Relaxed point defects in BeFe2 (I4/mmm)

Each is one defect in a periodic cell, named by the atoms that it adds and removes. Nearby atoms may have rearranged, and its site needn't be the most stable one. Unless it was free, the lattice is the bulk crystal's, which may come from another functional.

One Fe vacancy (Be24Fe47, net moment 112.8 μB), relaxed in r2SCAN:
71
Lattice="0 -5.681 7.7018 0 5.681 7.7018 -8.5214 5.681 0" pbc="T T T"
Fe -1.337 1.34 1.29
Fe -7.185 4.341 1.29
Fe -2.869 0 2.606
Fe -2.806 2.816 2.576
Fe -5.716 2.865 2.576
Fe -5.653 5.681 2.606
Be -1.417 -1.415 3.825
Be -1.417 1.415 3.825
Be -4.277 1.456 3.842
Be -4.245 4.225 3.842
Be -7.104 4.265 3.825
Be -7.104 7.096 3.825
Fe 0 0 5.026
Fe 0 -2.832 5.088
Fe -5.662 0 5.121
Fe -2.842 0 5.072
Fe -5.687 2.841 5.11
Fe -2.834 2.84 5.11
Fe 0 2.832 5.088
Fe -5.679 5.681 5.072
Fe -2.859 5.681 5.121
Fe -1.408 -1.399 6.416
Fe -1.408 1.399 6.416
Fe -7.113 4.282 6.416
Fe -7.113 7.08 6.416
Fe -4.254 -1.432 6.451
Fe -7.095 1.422 6.457
Fe -4.254 1.432 6.451
Fe -4.267 4.249 6.451
Fe -1.427 4.259 6.457
Fe -4.267 7.113 6.451
Be -2.806 -2.85 7.707
Be 0 -2.83 7.692
Be -5.672 0 7.708
Be -2.841 0 7.697
Be 0 0 7.709
Be -5.716 2.831 7.707
Be -2.806 2.85 7.707
Be 0 2.83 7.692
Be -5.68 5.681 7.697
Be -2.849 5.681 7.708
Be -5.716 8.531 7.707
Fe -1.422 -1.422 8.949
Fe -1.422 1.422 8.949
Fe -7.1 4.259 8.949
Fe -7.1 7.103 8.949
Fe -4.26 -1.438 8.95
Fe -7.185 1.34 8.992
Fe -4.26 1.438 8.95
Fe -4.262 4.243 8.95
Fe -1.337 4.341 8.992
Fe -4.262 7.119 8.95
Fe 0 -2.817 10.319
Fe -2.842 0 10.291
Fe 0 0 10.303
Fe -5.716 2.816 10.278
Fe 0 2.817 10.319
Fe -2.806 2.865 10.278
Fe -5.68 5.681 10.291
Be -4.245 1.456 11.544
Be -4.277 4.225 11.544
Be -1.439 -1.408 11.566
Be -1.439 1.408 11.566
Be -7.082 4.273 11.566
Be -7.082 7.089 11.566
Fe 0 0 12.807
Fe -5.687 2.84 12.812
Fe -2.834 2.841 12.812
Fe -1.427 1.422 14.159
Fe -7.095 4.259 14.159
Be 0 0 15.284

One Be vacancy (Be23Fe48, net moment 116.5 μB), relaxed in r2SCAN:
71
Lattice="0 -5.681 7.7018 0 5.681 7.7018 -8.5214 5.681 0" pbc="T T T"
Fe -1.346 1.339 1.239
Fe -7.176 4.342 1.239
Fe -2.857 0 2.593
Fe -2.824 2.824 2.584
Fe -5.697 2.857 2.584
Fe -5.664 5.681 2.593
Fe 0 0 2.687
Be -1.435 -1.421 3.869
Be -1.435 1.421 3.869
Be -4.261 1.457 3.851
Be -4.261 4.224 3.851
Be -7.087 4.26 3.869
Be -7.087 7.102 3.869
Fe 0 -2.839 5.104
Fe -2.852 0 5.101
Fe 0 0 5.13
Fe -5.697 2.824 5.118
Fe 0 2.839 5.104
Fe -2.824 2.857 5.118
Fe -5.67 5.681 5.101
Fe -4.254 -1.435 6.446
Fe -1.427 -1.426 6.447
Fe -4.254 1.435 6.446
Fe -1.427 1.426 6.447
Fe -4.267 4.246 6.446
Fe -7.095 4.255 6.447
Fe -7.095 7.107 6.447
Fe -4.267 7.116 6.446
Fe -7.176 1.339 6.463
Fe -1.346 4.342 6.463
Be -2.799 -2.881 7.702
Be 0 -2.814 7.702
Be -5.636 0 7.702
Be -2.848 0 7.702
Be 0 0 7.702
Be -5.722 2.8 7.702
Be 0 2.814 7.702
Be -2.799 2.881 7.702
Be -5.674 5.681 7.702
Be -2.885 5.681 7.702
Be -5.722 8.562 7.702
Fe -7.176 1.339 8.941
Fe -1.346 4.342 8.941
Fe -4.254 -1.435 8.957
Fe -1.427 -1.426 8.957
Fe -4.254 1.435 8.957
Fe -1.427 1.426 8.957
Fe -4.267 4.246 8.957
Fe -7.095 4.255 8.957
Fe -7.095 7.107 8.957
Fe -4.267 7.116 8.957
Fe 0 -2.839 10.3
Fe -2.852 0 10.303
Fe 0 0 10.274
Fe -5.697 2.824 10.286
Fe 0 2.839 10.3
Fe -2.824 2.857 10.286
Fe -5.67 5.681 10.303
Be -1.435 -1.421 11.534
Be -1.435 1.421 11.534
Be -7.087 4.26 11.534
Be -7.087 7.102 11.534
Be -4.261 1.457 11.553
Be -4.261 4.224 11.553
Fe 0 0 12.717
Fe -2.857 0 12.811
Fe -2.824 2.824 12.819
Fe -5.697 2.857 12.819
Fe -5.664 5.681 12.811
Fe -1.346 1.339 14.165
Fe -7.176 4.342 14.165
